Relaxed structures: NiTa2F12

Sheets with different numbers of (001) layers were taken from layered NiTa2F12, stacked as in the bulk. Indices refer to the conventional cell of the ordered crystal (P-1). Each sheet stands free in vacuum, and its atoms and in-plane lattice relaxed.

A sheet of NiTa2F12 (P-1), 1 layer, spin-polarized, relaxed in r2SCAN+rVV10:
15
Lattice="4.9205 -0.0186 0 -2.4192 4.7631 0 0 0 20.4869" pbc="T T F"
F -0.84 2.451 6.539
F 0.88 4.443 7.176
F 1.567 1.89 7.797
Ta 0.1 2.998 8.022
F -1.459 4.017 8.659
F -0.622 1.562 9.178
F 0.909 3.696 9.706
Ni 0 0 10.243
F 1.592 1.049 10.781
F 3.124 3.182 11.309
F 3.961 0.727 11.828
Ta 2.402 1.746 12.464
F 0.934 2.854 12.69
F 1.621 0.302 13.311
F 3.341 2.294 13.948

A sheet of NiTa2F12 (P-1), 1 layer, spin-polarized, relaxed in rVV10:
15
Lattice="5.0251 -0.0158 0 -2.4677 4.8213 0 0 0 20.4869" pbc="T T F"
F -0.865 2.479 6.493
F 0.866 4.516 7.112
F 1.59 1.933 7.726
Ta 0.101 3.046 7.984
F -1.478 4.079 8.637
F -0.623 1.588 9.159
F 0.943 3.747 9.683
Ni 0 0 10.243
F 1.615 1.058 10.804
F 3.181 3.218 11.328
F 4.036 0.727 11.85
Ta 2.456 1.759 12.503
F 0.967 2.872 12.761
F 1.691 0.29 13.375
F 3.422 2.327 13.994

A sheet of NiTa2F12 (P-1), 2 layers, spin-polarized, relaxed in r2SCAN+rVV10:
30
Lattice="4.9224 -0.0114 0 -2.4138 4.7611 0 0 0 28.884" pbc="T T F"
F -0.835 2.446 6.605
F 0.882 4.442 7.241
F 1.572 1.889 7.865
Ta 0.104 2.997 8.088
F -1.458 4.013 8.723
F -0.619 1.561 9.245
F 0.914 3.696 9.77
Ni 2.507 4.746 10.308
F 1.604 1.032 10.836
F 3.122 3.179 11.372
F 3.964 0.73 11.895
Ta 2.397 1.744 12.521
F 0.9 2.814 12.701
F 1.644 0.275 13.36
F 3.32 2.331 14.005
F 1.736 4.57 14.879
F 0.904 1.877 15.524
F -0.766 4.099 16.183
Ta 0.151 0.408 16.363
F 3.507 1.41 16.989
F 1.935 3.722 17.512
F 0.944 1.12 18.048
Ni 2.55 2.155 18.576
F -0.78 3.217 19.114
F 3.168 0.591 19.639
F 1.592 2.9 20.161
Ta 0.031 3.917 20.796
F 0.976 0.263 21.019
F -0.748 2.471 21.643
F 0.969 4.467 22.279

A sheet of NiTa2F12 (P-1), 2 layers, spin-polarized, relaxed in rVV10:
30
Lattice="5.0223 -0.0071 0 -2.4585 4.8208 0 0 0 28.884" pbc="T T F"
F -0.857 2.477 6.489
F 0.868 4.519 7.106
F 1.595 1.938 7.726
Ta 0.105 3.05 7.98
F -1.478 4.079 8.628
F -0.622 1.593 9.156
F 0.944 3.755 9.678
Ni 5.018 -0.005 10.237
F 1.627 1.047 10.779
F 3.175 3.224 11.319
F 4.034 0.741 11.846
Ta 2.443 1.765 12.482
F 0.925 2.845 12.689
F 1.695 0.275 13.343
F 3.383 2.365 13.983
F 1.783 4.631 14.902
F 0.906 1.907 15.541
F -0.782 4.158 16.195
Ta 0.159 0.418 16.402
F 3.59 1.435 17.038
F 1.99 3.772 17.565
F 0.975 1.135 18.105
Ni 2.606 2.18 18.648
F -0.801 3.248 19.206
F 3.224 0.59 19.728
F 1.622 2.924 20.256
Ta 0.038 3.953 20.904
F 1.007 0.245 21.158
F -0.725 2.484 21.778
F 1.001 4.526 22.396
